Relaxed structures from a DFT study of these cases:
- SiH2Cl2 adsorbed on amorphous Al2O3 with 7.2 OH per nm²
- the reaction O-H* + SiH2Cl2 → O-SiH2Cl* + HCl on amorphous Al2O3 with 7.2 OH per nm²
- the reaction SiH2Cl2 → SiH2Cl* + Cl* on amorphous Al2O3 with 7.2 OH per nm²

They can include metastable forms and reference structures, such as a clean host or a free molecule. Learned potentials proposed many of the starting structures, and made any amorphous part.

A slab (Al36Cl2H16O61Si), relaxed in r2SCAN+rVV10 with the first 52 atoms held:
116
Lattice="10.3634 0 0 -0.0736 10.699 0 0 0 30" pbc="T T F"
H 0.559 4.656 6
H 9.607 0.713 6.198
H 5.632 10.403 6.731
O 0.467 5.129 6.828
O 9.748 10.666 6.761
H 9.216 6.821 7.071
O 5.081 10.394 7.52
H 5.85 3.325 7.611
H 1.074 0.032 7.696
O 8.667 6.339 7.703
O 9.895 2.857 7.856
O 7.309 9.059 7.923
O 7.394 1.112 8.008
O 5.21 2.731 8.013
O 2.407 3.369 8.13
Al 9.449 4.684 8.081
Al 1.776 5.05 8.104
O 2.843 6.349 8.106
Al 8.641 10.293 8.097
O 1.708 0.529 8.281
Al 1.059 2.227 8.485
Al 5.694 1.061 8.626
O 7.882 4.029 8.639
O 9.609 8.793 8.656
Al 8.473 2.212 8.85
Al 5.698 9.097 8.78
Al 8.071 7.672 8.858
O 3.776 9.044 9.201
Al 3.864 3.176 9.336
O 0.419 4.942 9.326
O 9.387 0.712 9.424
Al 3.141 7.388 9.432
O 4.031 1.361 9.509
O 6.329 7.542 9.528
Al 2.936 10.63 9.5
O 5.972 10.427 9.972
Al 6.879 4.149 10.114
O 0.801 2.328 10.245
O 5.134 4.168 10.174
Al 10.305 8.272 10.16
O 1.593 7.613 10.329
O 9.011 7.104 10.36
O 7.605 2.534 10.503
O 2.728 4.054 10.619
Al 0.226 0.58 10.739
O 4.096 6.629 10.674
Al 0.954 4.024 10.782
O 1.936 10.629 10.955
O 7.274 5.504 11.122
Al 5.875 6.843 11.183
O 9.971 9.604 11.252
Al 4.009 4.947 11.604
Al 5.886 10.118 11.638
Al 8.894 5.935 11.705
O 10.061 4.554 11.953
Al 8.01 1.807 12.088
Al 1.988 7.279 12.084
O 9.729 1.308 12.202
O 6.363 8.445 12.188
O 4.386 10.542 12.483
O 6.887 0.542 12.579
O 2.467 5.649 12.565
O 5.238 5.965 12.617
O 0.27 7.426 12.67
Al 2.553 10.387 12.7
O 4.484 3.599 12.803
Al 10.093 9.132 12.901
O 2.746 8.528 13.07
O 7.621 3.094 13.208
O 2.285 1.451 13.286
O 8.614 5.919 13.517
O 0.887 10.229 13.527
Al 0.381 1.21 13.709
Al 3.498 2.548 13.795
Al 6.006 3.345 13.792
Al 9.687 4.359 13.819
Al 7.059 8.507 13.865
O 8.806 8.612 13.948
Al 5.326 0.224 14.038
O 0.157 2.873 14.345
Al 2.248 5.42 14.303
Al 5.13 6.152 14.321
O 5.061 1.912 14.478
Al 9.949 7.047 14.469
O 0.543 5.507 14.554
H 1.615 3.352 14.821
O 2.562 3.721 14.792
O 6.49 7.148 14.798
O 6.579 9.975 14.788
O 9.401 0.806 14.941
O 6.033 4.72 14.923
O 3.496 6.563 14.864
O 3.789 10.057 14.874
Al 2.833 8.366 14.968
Al 7.637 5.643 15.107
O 0.977 8.025 15.174
O 8.634 4.162 15.386
Al 9.154 2.485 15.645
Al 7.998 10.621 15.684
H 3.663 10.446 15.768
O 8.845 6.759 15.946
H 1.56 1.307 16.014
H 0.951 8.167 16.135
O 7.616 1.589 16.305
H 8.556 7.609 16.349
O 2.847 8.432 16.723
H 6.844 1.889 16.789
O 8.381 9.383 16.828
O 10.236 2.488 17.131
H 3.297 9.063 17.283
Si 1.517 1.658 17.446
H 9.029 9.591 17.508
Cl 3.705 0.933 17.564
H 10.055 3.177 17.779
H 1.95 2.864 18.168
Cl 0.736 0.142 18.624

A slab (Al36Cl2H16O61Si), relaxed in r2SCAN+rVV10 with the first 52 atoms held:
116
Lattice="10.3634 0 0 -0.0736 10.699 0 0 0 30" pbc="T T F"
H 0.559 4.656 6
H 9.607 0.713 6.198
H 5.632 10.403 6.731
O 0.467 5.129 6.828
O 9.748 10.666 6.761
H 9.216 6.821 7.071
O 5.081 10.394 7.52
H 5.85 3.325 7.611
H 1.074 0.032 7.696
O 8.667 6.339 7.703
O 9.895 2.857 7.856
O 7.309 9.059 7.923
O 7.394 1.112 8.008
O 5.21 2.731 8.013
O 2.407 3.369 8.13
Al 9.449 4.684 8.081
Al 1.776 5.05 8.104
O 2.843 6.349 8.106
Al 8.641 10.293 8.097
O 1.708 0.529 8.281
Al 1.059 2.227 8.485
Al 5.694 1.061 8.626
O 7.882 4.029 8.639
O 9.609 8.793 8.656
Al 8.473 2.212 8.85
Al 5.698 9.097 8.78
Al 8.071 7.672 8.858
O 3.776 9.044 9.201
Al 3.864 3.176 9.336
O 0.419 4.942 9.326
O 9.387 0.712 9.424
Al 3.141 7.388 9.432
O 4.031 1.361 9.509
O 6.329 7.542 9.528
Al 2.936 10.63 9.5
O 5.972 10.427 9.972
Al 6.879 4.149 10.114
O 0.801 2.328 10.245
O 5.134 4.168 10.174
Al 10.305 8.272 10.16
O 1.593 7.613 10.329
O 9.011 7.104 10.36
O 7.605 2.534 10.503
O 2.728 4.054 10.619
Al 0.226 0.58 10.739
O 4.096 6.629 10.674
Al 0.954 4.024 10.782
O 1.936 10.629 10.955
O 7.274 5.504 11.122
Al 5.875 6.843 11.183
O 9.971 9.604 11.252
Al 4.009 4.947 11.604
Al 5.886 10.118 11.639
Al 8.894 5.935 11.705
O 10.06 4.553 11.954
Al 8.01 1.807 12.088
Al 1.988 7.279 12.083
O 9.729 1.308 12.202
O 6.362 8.445 12.188
O 4.385 10.543 12.483
O 6.887 0.542 12.578
O 2.466 5.649 12.563
O 5.238 5.965 12.617
O 0.269 7.426 12.67
Al 2.552 10.387 12.7
O 4.484 3.599 12.804
Al 10.092 9.132 12.901
O 2.745 8.528 13.07
O 7.621 3.094 13.207
O 2.285 1.45 13.287
O 8.614 5.917 13.517
O 0.886 10.229 13.527
Al 0.38 1.209 13.71
Al 3.498 2.548 13.795
Al 6.006 3.344 13.793
Al 9.687 4.358 13.82
Al 7.058 8.507 13.864
O 8.805 8.612 13.948
Al 5.324 0.224 14.039
O 0.157 2.872 14.348
Al 2.248 5.421 14.3
Al 5.131 6.151 14.321
O 5.06 1.911 14.48
Al 9.949 7.046 14.469
O 0.543 5.507 14.553
H 1.617 3.353 14.825
O 2.563 3.722 14.792
O 6.49 7.147 14.798
O 6.577 9.974 14.786
O 9.401 0.804 14.943
O 6.033 4.719 14.923
O 3.496 6.563 14.861
O 3.787 10.057 14.875
Al 2.833 8.365 14.968
Al 7.637 5.642 15.107
O 0.977 8.025 15.174
O 8.635 4.161 15.388
Al 9.154 2.483 15.648
Al 7.996 10.62 15.683
H 3.661 10.445 15.77
O 8.845 6.758 15.946
H 1.562 1.308 16.021
H 0.953 8.163 16.136
O 7.615 1.588 16.305
H 8.555 7.608 16.347
O 2.85 8.427 16.723
H 6.844 1.887 16.791
O 8.374 9.379 16.826
O 10.234 2.48 17.136
H 3.299 9.058 17.283
Si 1.507 1.636 17.458
H 9.024 9.585 17.504
Cl 3.697 0.919 17.575
H 10.053 3.165 17.787
H 1.927 2.817 18.227
Cl 0.716 0.098 18.599

A slab (Al36Cl2H16O61Si), relaxed in r2SCAN+rVV10 with the first 52 atoms held:
116
Lattice="10.3634 0 0 -0.0736 10.699 0 0 0 30" pbc="T T F"
H 0.559 4.656 6
H 9.607 0.713 6.198
H 5.632 10.403 6.731
O 0.467 5.129 6.828
O 9.748 10.666 6.761
H 9.216 6.821 7.071
O 5.081 10.394 7.52
H 5.85 3.325 7.611
H 1.074 0.032 7.696
O 8.667 6.339 7.703
O 9.895 2.857 7.856
O 7.309 9.059 7.923
O 7.394 1.112 8.008
O 5.21 2.731 8.013
O 2.407 3.369 8.13
Al 9.449 4.684 8.081
Al 1.776 5.05 8.104
O 2.843 6.349 8.106
Al 8.641 10.293 8.097
O 1.708 0.529 8.281
Al 1.059 2.227 8.485
Al 5.694 1.061 8.626
O 7.882 4.029 8.639
O 9.609 8.793 8.656
Al 8.473 2.212 8.85
Al 5.698 9.097 8.78
Al 8.071 7.672 8.858
O 3.776 9.044 9.201
Al 3.864 3.176 9.336
O 0.419 4.942 9.326
O 9.387 0.712 9.424
Al 3.141 7.388 9.432
O 4.031 1.361 9.509
O 6.329 7.542 9.528
Al 2.936 10.63 9.5
O 5.972 10.427 9.972
Al 6.879 4.149 10.114
O 0.801 2.328 10.245
O 5.134 4.168 10.174
Al 10.305 8.272 10.16
O 1.593 7.613 10.329
O 9.011 7.104 10.36
O 7.605 2.534 10.503
O 2.728 4.054 10.619
Al 0.226 0.58 10.739
O 4.096 6.629 10.674
Al 0.954 4.024 10.782
O 1.936 10.629 10.955
O 7.274 5.504 11.122
Al 5.875 6.843 11.183
O 9.971 9.604 11.252
Al 4.009 4.947 11.604
Al 5.897 10.125 11.645
Al 8.893 5.932 11.705
O 10.063 4.554 11.956
Al 8.023 1.808 12.084
Al 1.984 7.279 12.083
O 9.743 1.314 12.203
O 6.366 8.441 12.187
O 4.39 10.531 12.502
O 6.922 0.534 12.563
O 2.466 5.652 12.56
O 5.234 5.968 12.618
O 0.267 7.436 12.679
Al 2.548 10.386 12.699
O 4.499 3.594 12.79
Al 10.082 9.141 12.904
O 2.748 8.521 13.076
O 7.638 3.103 13.198
O 2.29 1.444 13.277
O 8.615 5.922 13.518
O 0.886 10.228 13.528
Al 0.387 1.212 13.713
Al 3.511 2.538 13.776
Al 6.019 3.336 13.782
Al 9.683 4.351 13.824
Al 7.052 8.502 13.865
O 8.802 8.628 13.972
Al 5.285 0.205 14.075
Al 2.246 5.402 14.293
Al 5.133 6.138 14.322
O 0.166 2.873 14.361
O 5.073 1.907 14.463
O 0.545 5.513 14.55
Al 9.953 7.048 14.471
O 2.567 3.711 14.744
H 1.622 3.338 14.8
O 6.487 7.141 14.802
O 6.564 9.972 14.779
O 9.404 0.807 14.939
O 6.04 4.71 14.916
O 3.494 6.539 14.873
O 3.756 10.063 14.901
Al 2.846 8.344 14.959
Al 7.64 5.635 15.106
O 0.983 8.045 15.191
O 8.635 4.155 15.388
Al 9.169 2.479 15.673
Al 7.996 10.62 15.661
H 3.683 10.328 15.842
O 8.85 6.755 15.946
H 1.57 1.424 16.081
H 0.858 8.299 16.115
O 7.609 1.571 16.309
H 8.561 7.603 16.349
H 6.802 1.882 16.729
O 3.059 8.533 16.697
O 8.413 9.377 16.799
O 10.181 2.472 17.193
H 3.096 7.767 17.267
Cl 3.791 1.296 17.525
Si 1.637 1.932 17.469
H 8.453 9.563 17.738
H 9.967 3.192 17.797
Cl 2.08 3.913 17.984
H 1.257 1.096 18.614

A slab (Al36Cl2H16O61Si), relaxed in r2SCAN+rVV10 with the first 52 atoms held:
116
Lattice="10.3634 0 0 -0.0736 10.699 0 0 0 30" pbc="T T F"
H 0.559 4.656 6
H 9.607 0.713 6.198
H 5.632 10.403 6.731
O 0.467 5.129 6.828
O 9.748 10.666 6.761
H 9.216 6.821 7.071
O 5.081 10.394 7.52
H 5.85 3.325 7.611
H 1.074 0.032 7.696
O 8.667 6.339 7.703
O 9.895 2.857 7.856
O 7.309 9.059 7.923
O 7.394 1.112 8.008
O 5.21 2.731 8.013
O 2.407 3.369 8.13
Al 9.449 4.684 8.081
Al 1.776 5.05 8.104
O 2.843 6.349 8.106
Al 8.641 10.293 8.097
O 1.708 0.529 8.281
Al 1.059 2.227 8.485
Al 5.694 1.061 8.626
O 7.882 4.029 8.639
O 9.609 8.793 8.656
Al 8.473 2.212 8.85
Al 5.698 9.097 8.78
Al 8.071 7.672 8.858
O 3.776 9.044 9.201
Al 3.864 3.176 9.336
O 0.419 4.942 9.326
O 9.387 0.712 9.424
Al 3.141 7.388 9.432
O 4.031 1.361 9.509
O 6.329 7.542 9.528
Al 2.936 10.63 9.5
O 5.972 10.427 9.972
Al 6.879 4.149 10.114
O 0.801 2.328 10.245
O 5.134 4.168 10.174
Al 10.305 8.272 10.16
O 1.593 7.613 10.329
O 9.011 7.104 10.36
O 7.605 2.534 10.503
O 2.728 4.054 10.619
Al 0.226 0.58 10.739
O 4.096 6.629 10.674
Al 0.954 4.024 10.782
O 1.936 10.629 10.955
O 7.274 5.504 11.122
Al 5.875 6.843 11.183
O 9.971 9.604 11.252
Al 4.009 4.947 11.604
Al 5.903 10.102 11.645
Al 8.89 5.93 11.705
O 10.054 4.543 11.945
Al 8.024 1.832 12.094
Al 1.988 7.263 12.069
O 9.743 1.311 12.213
O 6.398 8.444 12.216
O 4.401 10.514 12.532
O 6.868 0.575 12.587
O 2.488 5.657 12.572
O 5.23 5.98 12.622
O 0.301 7.462 12.672
Al 2.557 10.415 12.674
O 4.538 3.555 12.759
Al 10.097 9.135 12.892
O 2.756 8.547 13.021
O 7.672 3.127 13.208
O 2.318 1.43 13.333
O 8.65 5.993 13.479
O 0.888 10.228 13.555
Al 0.398 1.228 13.713
Al 3.509 2.599 13.836
Al 6.037 3.352 13.793
Al 9.577 4.422 13.837
Al 7.09 8.444 13.919
Al 5.43 0.258 14.004
O 8.841 8.667 14
O 0.262 2.951 14.312
Al 2.264 5.346 14.308
Al 5.178 6.121 14.328
Al 9.913 7.027 14.446
O 5.078 1.898 14.503
O 0.561 5.547 14.556
H 1.176 3.276 14.652
O 2.644 3.748 14.795
Al 2.841 8.312 14.827
O 6.63 9.977 14.795
O 9.422 0.922 14.932
O 6.012 4.686 14.935
O 3.499 6.602 14.872
O 6.47 7.147 14.897
O 3.852 9.873 14.993
O 1.015 8.122 15.239
O 8.651 4.154 15.412
H 0.628 8.966 15.516
Al 7.524 5.572 15.675
Al 8.06 10.657 15.656
Al 9.183 2.519 15.874
H 3.832 10.164 15.912
O 8.916 6.785 15.955
O 7.61 1.567 16.341
H 8.687 7.601 16.439
O 8.575 9.456 16.799
O 2.957 8.311 16.909
H 6.954 1.847 16.981
H 5.383 7.965 16.982
O 10.237 2.391 17.222
H 2.062 8.063 17.181
H 0.101 3.163 17.738
Si 4.217 7.495 17.728
H 8.79 9.726 17.693
Cl 6.831 5.485 17.766
H 3.863 6.073 17.752
Cl 4.242 8.211 19.637

A slab (Al36Cl2H16O61Si), relaxed in r2SCAN+rVV10 with the first 52 atoms held:
116
Lattice="10.3634 0 0 -0.0736 10.699 0 0 0 30" pbc="T T F"
H 0.559 4.656 6
H 9.607 0.713 6.198
H 5.632 10.403 6.731
O 0.467 5.129 6.828
O 9.748 10.666 6.761
H 9.216 6.821 7.071
O 5.081 10.394 7.52
H 5.85 3.325 7.611
H 1.074 0.032 7.696
O 8.667 6.339 7.703
O 9.895 2.857 7.856
O 7.309 9.059 7.923
O 7.394 1.112 8.008
O 5.21 2.731 8.013
O 2.407 3.369 8.13
Al 9.449 4.684 8.081
Al 1.776 5.05 8.104
O 2.843 6.349 8.106
Al 8.641 10.293 8.097
O 1.708 0.529 8.281
Al 1.059 2.227 8.485
Al 5.694 1.061 8.626
O 7.882 4.029 8.639
O 9.609 8.793 8.656
Al 8.473 2.212 8.85
Al 5.698 9.097 8.78
Al 8.071 7.672 8.858
O 3.776 9.044 9.201
Al 3.864 3.176 9.336
O 0.419 4.942 9.326
O 9.387 0.712 9.424
Al 3.141 7.388 9.432
O 4.031 1.361 9.509
O 6.329 7.542 9.528
Al 2.936 10.63 9.5
O 5.972 10.427 9.972
Al 6.879 4.149 10.114
O 0.801 2.328 10.245
O 5.134 4.168 10.174
Al 10.305 8.272 10.16
O 1.593 7.613 10.329
O 9.011 7.104 10.36
O 7.605 2.534 10.503
O 2.728 4.054 10.619
Al 0.226 0.58 10.739
O 4.096 6.629 10.674
Al 0.954 4.024 10.782
O 1.936 10.629 10.955
O 7.274 5.504 11.122
Al 5.875 6.843 11.183
O 9.971 9.604 11.252
Al 4.009 4.947 11.604
Al 5.888 10.118 11.639
Al 8.896 5.934 11.705
O 10.06 4.55 11.954
Al 8.013 1.808 12.087
Al 1.986 7.279 12.083
O 9.731 1.307 12.206
O 6.365 8.445 12.187
O 4.386 10.539 12.485
O 6.89 0.543 12.577
O 2.47 5.654 12.567
O 5.236 5.967 12.619
O 0.264 7.422 12.665
Al 2.551 10.386 12.697
O 4.497 3.592 12.788
Al 10.091 9.13 12.902
O 2.741 8.53 13.071
O 7.629 3.098 13.205
O 2.288 1.445 13.285
O 8.611 5.914 13.517
O 0.886 10.226 13.529
Al 0.382 1.207 13.714
Al 3.505 2.546 13.776
Al 6.011 3.343 13.788
Al 9.683 4.347 13.82
Al 7.058 8.503 13.864
Al 5.326 0.222 14.04
O 8.805 8.61 13.953
Al 2.247 5.426 14.305
Al 5.128 6.153 14.323
O 0.158 2.866 14.355
O 5.064 1.911 14.472
O 0.54 5.5 14.548
Al 9.944 7.036 14.463
H 1.633 3.354 14.818
O 2.573 3.725 14.756
O 6.489 7.146 14.802
O 6.582 9.973 14.784
O 6.032 4.718 14.919
O 3.495 6.573 14.871
O 3.797 10.051 14.882
O 9.412 0.798 14.957
Al 2.821 8.37 14.968
Al 7.635 5.634 15.107
O 0.969 8.015 15.166
O 8.633 4.154 15.39
Al 9.168 2.48 15.665
Al 7.996 10.622 15.683
H 3.659 10.445 15.772
O 8.844 6.75 15.946
H 1.598 1.382 16.044
H 0.934 8.16 16.126
O 7.615 1.584 16.307
H 8.55 7.597 16.345
O 2.781 8.482 16.725
H 6.831 1.89 16.769
O 8.358 9.379 16.832
O 10.212 2.474 17.175
H 3.335 9.024 17.285
Si 1.591 1.794 17.461
Cl 3.738 0.962 17.58
H 8.881 9.564 17.613
H 10.065 3.238 17.745
Cl 2.202 3.677 18.096
H 1.139 0.886 18.523

A slab (Al36Cl2H16O61Si), relaxed in r2SCAN+rVV10 with the first 52 atoms held:
116
Lattice="10.3634 0 0 -0.0736 10.699 0 0 0 30" pbc="T T F"
H 0.559 4.656 6
H 9.607 0.713 6.198
H 5.632 10.403 6.731
O 0.467 5.129 6.828
O 9.748 10.666 6.761
H 9.216 6.821 7.071
O 5.081 10.394 7.52
H 5.85 3.325 7.611
H 1.074 0.032 7.696
O 8.667 6.339 7.703
O 9.895 2.857 7.856
O 7.309 9.059 7.923
O 7.394 1.112 8.008
O 5.21 2.731 8.013
O 2.407 3.369 8.13
Al 9.449 4.684 8.081
Al 1.776 5.05 8.104
O 2.843 6.349 8.106
Al 8.641 10.293 8.097
O 1.708 0.529 8.281
Al 1.059 2.227 8.485
Al 5.694 1.061 8.626
O 7.882 4.029 8.639
O 9.609 8.793 8.656
Al 8.473 2.212 8.85
Al 5.698 9.097 8.78
Al 8.071 7.672 8.858
O 3.776 9.044 9.201
Al 3.864 3.176 9.336
O 0.419 4.942 9.326
O 9.387 0.712 9.424
Al 3.141 7.388 9.432
O 4.031 1.361 9.509
O 6.329 7.542 9.528
Al 2.936 10.63 9.5
O 5.972 10.427 9.972
Al 6.879 4.149 10.114
O 0.801 2.328 10.245
O 5.134 4.168 10.174
Al 10.305 8.272 10.16
O 1.593 7.613 10.329
O 9.011 7.104 10.36
O 7.605 2.534 10.503
O 2.728 4.054 10.619
Al 0.226 0.58 10.739
O 4.096 6.629 10.674
Al 0.954 4.024 10.782
O 1.936 10.629 10.955
O 7.274 5.504 11.122
Al 5.875 6.843 11.183
O 9.971 9.604 11.252
Al 4.009 4.947 11.604
Al 5.887 10.123 11.643
Al 8.89 5.934 11.696
O 10.038 4.532 11.938
Al 8.02 1.812 12.083
Al 1.989 7.266 12.085
O 9.747 1.317 12.231
O 6.373 8.451 12.195
O 4.391 10.538 12.503
O 6.895 0.554 12.571
O 2.472 5.645 12.559
O 5.235 5.966 12.619
O 0.264 7.424 12.658
Al 2.556 10.38 12.694
O 4.516 3.561 12.766
Al 10.089 9.122 12.893
O 2.733 8.527 13.073
O 7.653 3.114 13.193
O 2.305 1.413 13.33
O 8.595 5.92 13.498
O 0.88 10.206 13.541
Al 0.415 1.189 13.726
Al 3.494 2.577 13.823
Al 6.017 3.334 13.775
Al 9.645 4.345 13.785
Al 7.063 8.51 13.879
O 8.815 8.617 13.96
Al 5.344 0.227 14.055
Al 2.252 5.352 14.305
Al 5.121 6.141 14.325
O 0.276 2.9 14.364
Al 9.96 7.028 14.446
O 5.079 1.913 14.499
O 0.526 5.49 14.478
H 1.25 3.255 14.655
O 2.582 3.717 14.765
O 6.482 7.147 14.801
O 6.64 10.007 14.791
O 6.046 4.713 14.908
O 3.483 6.548 14.867
O 3.898 9.987 14.905
O 9.469 0.887 15.015
Al 2.841 8.322 14.958
Al 7.632 5.637 15.088
O 0.994 7.983 15.21
O 8.647 4.14 15.346
Al 8.063 10.624 15.693
Al 9.178 2.522 15.825
O 8.856 6.728 15.917
H 3.893 10.038 15.88
H 0.887 8.016 16.175
O 7.664 1.555 16.398
H 8.591 7.566 16.355
O 3.085 8.622 16.683
H 1.109 4.773 16.794
O 8.442 9.356 16.805
H 6.944 1.827 16.967
O 10.129 2.828 17.281
H 2.823 8.001 17.365
H 8.985 9.463 17.586
H 0.153 2.152 17.84
Si 0.273 4.784 17.989
H 9.184 4.929 18.102
Cl 0.727 6.885 18.464
Cl 1.153 3.869 19.619

A slab (Al36ClH15O61Si), relaxed in r2SCAN+rVV10 with the first 52 atoms held:
114
Lattice="10.3634 0 0 -0.0736 10.699 0 0 0 30" pbc="T T F"
H 0.559 4.656 6
H 9.607 0.713 6.199
H 5.632 10.403 6.731
O 0.467 5.129 6.829
O 9.748 10.666 6.761
H 9.216 6.821 7.071
O 5.081 10.394 7.52
H 5.85 3.325 7.611
H 1.074 0.032 7.696
O 8.667 6.339 7.703
O 9.895 2.857 7.856
O 7.309 9.059 7.923
O 7.394 1.112 8.008
O 5.21 2.731 8.013
O 2.407 3.369 8.13
Al 9.449 4.684 8.081
Al 1.776 5.05 8.104
O 2.843 6.349 8.106
Al 8.641 10.293 8.097
O 1.708 0.529 8.281
Al 1.059 2.227 8.485
Al 5.694 1.061 8.626
O 7.882 4.029 8.639
O 9.609 8.793 8.656
Al 8.473 2.212 8.85
Al 5.698 9.097 8.78
Al 8.071 7.672 8.858
O 3.776 9.044 9.201
Al 3.864 3.176 9.336
O 0.419 4.942 9.326
O 9.387 0.712 9.424
Al 3.141 7.388 9.432
O 4.031 1.361 9.509
O 6.329 7.542 9.528
Al 2.936 10.63 9.5
O 5.972 10.427 9.972
Al 6.879 4.149 10.114
O 0.801 2.328 10.245
O 5.134 4.168 10.174
Al 10.305 8.272 10.16
O 1.593 7.613 10.329
O 9.011 7.104 10.36
O 7.605 2.534 10.503
O 2.728 4.054 10.619
Al 0.226 0.58 10.739
O 4.096 6.629 10.674
Al 0.954 4.024 10.781
O 1.936 10.629 10.955
O 7.274 5.504 11.122
Al 5.875 6.843 11.183
O 9.971 9.604 11.252
Al 4.009 4.947 11.604
Al 5.879 10.12 11.639
Al 8.893 5.93 11.708
O 10.069 4.555 11.959
Al 8.004 1.816 12.092
Al 1.991 7.277 12.08
O 9.726 1.316 12.199
O 6.364 8.452 12.194
O 4.38 10.55 12.491
O 6.869 0.554 12.582
O 2.477 5.651 12.566
O 5.236 5.972 12.62
O 0.282 7.433 12.674
Al 2.548 10.399 12.689
O 4.487 3.602 12.81
Al 10.1 9.137 12.901
O 2.748 8.53 13.067
O 7.603 3.114 13.184
O 2.292 1.45 13.285
O 8.626 5.924 13.517
O 0.89 10.239 13.525
Al 0.376 1.224 13.707
Al 3.501 2.548 13.798
Al 6.008 3.348 13.807
Al 9.706 4.357 13.834
Al 7.069 8.517 13.874
O 8.818 8.613 13.95
Al 5.354 0.237 14.032
Al 2.26 5.4 14.299
Al 5.142 6.156 14.324
O 0.212 2.887 14.361
O 5.057 1.916 14.499
Al 9.955 7.055 14.468
O 0.561 5.529 14.555
H 1.612 3.342 14.822
O 2.573 3.715 14.802
O 6.498 7.153 14.801
O 6.609 9.994 14.79
O 9.407 0.834 14.925
O 6.038 4.727 14.933
O 3.497 6.556 14.88
Al 2.853 8.352 14.939
O 3.865 10.025 14.885
Al 7.654 5.635 15.108
O 0.991 8.06 15.189
O 8.65 4.155 15.365
Al 9.23 2.508 15.747
Al 8.023 10.65 15.687
O 8.855 6.763 15.944
H 3.857 10.118 15.855
H 0.822 8.421 16.07
O 7.644 1.6 16.332
H 8.56 7.609 16.348
H 1.939 1.141 16.422
O 3.078 8.635 16.674
O 8.4 9.391 16.814
H 7.041 1.865 17.027
O 10.236 2.452 17.176
H 2.955 7.951 17.33
H 9.008 9.602 17.529
Si 1.156 1.619 17.601
H 2.032 2.353 18.536
Cl 0.567 10.569 18.617

A slab (Al36ClH15O61Si), relaxed in r2SCAN+rVV10 with the first 52 atoms held:
114
Lattice="10.3634 0 0 -0.0736 10.699 0 0 0 30" pbc="T T F"
H 0.559 4.656 6
H 9.607 0.713 6.198
H 5.632 10.403 6.731
O 0.467 5.129 6.828
O 9.748 10.666 6.761
H 9.216 6.821 7.071
O 5.081 10.394 7.52
H 5.85 3.325 7.611
H 1.074 0.032 7.696
O 8.667 6.339 7.703
O 9.895 2.857 7.856
O 7.309 9.059 7.923
O 7.394 1.112 8.008
O 5.21 2.731 8.013
O 2.407 3.369 8.13
Al 9.449 4.684 8.081
Al 1.776 5.05 8.104
O 2.843 6.349 8.106
Al 8.641 10.293 8.097
O 1.708 0.529 8.281
Al 1.059 2.227 8.485
Al 5.694 1.061 8.626
O 7.882 4.029 8.639
O 9.609 8.793 8.656
Al 8.473 2.212 8.85
Al 5.698 9.097 8.78
Al 8.071 7.672 8.858
O 3.776 9.044 9.201
Al 3.864 3.176 9.336
O 0.419 4.942 9.326
O 9.387 0.712 9.424
Al 3.141 7.388 9.432
O 4.031 1.361 9.509
O 6.329 7.542 9.528
Al 2.936 10.63 9.5
O 5.972 10.427 9.972
Al 6.879 4.149 10.114
O 0.801 2.328 10.245
O 5.134 4.168 10.174
Al 10.305 8.272 10.16
O 1.593 7.613 10.329
O 9.011 7.104 10.36
O 7.605 2.534 10.503
O 2.728 4.054 10.619
Al 0.226 0.58 10.739
O 4.096 6.629 10.674
Al 0.954 4.024 10.781
O 1.936 10.629 10.955
O 7.274 5.504 11.122
Al 5.875 6.843 11.183
O 9.971 9.604 11.252
Al 4.009 4.947 11.604
Al 5.878 10.122 11.641
Al 8.893 5.928 11.705
O 10.069 4.553 11.96
Al 8.009 1.813 12.092
Al 1.991 7.284 12.078
O 9.733 1.316 12.21
O 6.364 8.451 12.193
O 4.38 10.55 12.5
O 6.878 0.548 12.582
O 2.474 5.658 12.56
O 5.237 5.97 12.617
O 0.283 7.439 12.674
Al 2.545 10.403 12.685
O 4.487 3.598 12.812
Al 10.099 9.143 12.903
O 2.75 8.535 13.064
O 7.606 3.113 13.179
O 2.296 1.448 13.29
O 8.626 5.933 13.512
O 0.891 10.24 13.529
Al 0.383 1.225 13.729
Al 3.505 2.543 13.812
Al 6.01 3.342 13.803
Al 9.704 4.354 13.834
Al 7.072 8.514 13.869
Al 5.358 0.229 14.04
O 8.82 8.618 13.957
Al 2.256 5.408 14.289
Al 5.143 6.15 14.319
O 0.209 2.888 14.389
O 5.066 1.909 14.498
Al 9.958 7.056 14.461
O 0.557 5.527 14.553
H 1.624 3.35 14.825
O 2.577 3.731 14.782
O 6.497 7.151 14.799
O 6.619 9.986 14.791
O 9.413 0.84 14.949
O 6.037 4.725 14.929
O 3.502 6.552 14.875
Al 2.861 8.345 14.934
O 3.902 9.978 14.907
Al 7.65 5.64 15.098
O 1.001 8.051 15.179
O 8.636 4.163 15.35
Al 8.022 10.655 15.686
Al 9.201 2.515 15.752
O 8.858 6.764 15.942
H 3.923 10.054 15.878
H 0.889 8.304 16.105
O 7.6 1.604 16.29
H 8.562 7.606 16.347
O 3.046 8.563 16.692
O 8.4 9.415 16.841
Cl 2.382 1.23 16.931
H 6.94 1.887 16.923
O 10.056 2.539 17.269
H 3.14 7.8 17.261
H 8.946 9.629 17.599
H 1.813 3.915 17.74
Si 1.141 2.604 17.907
H 1.148 2.191 19.327
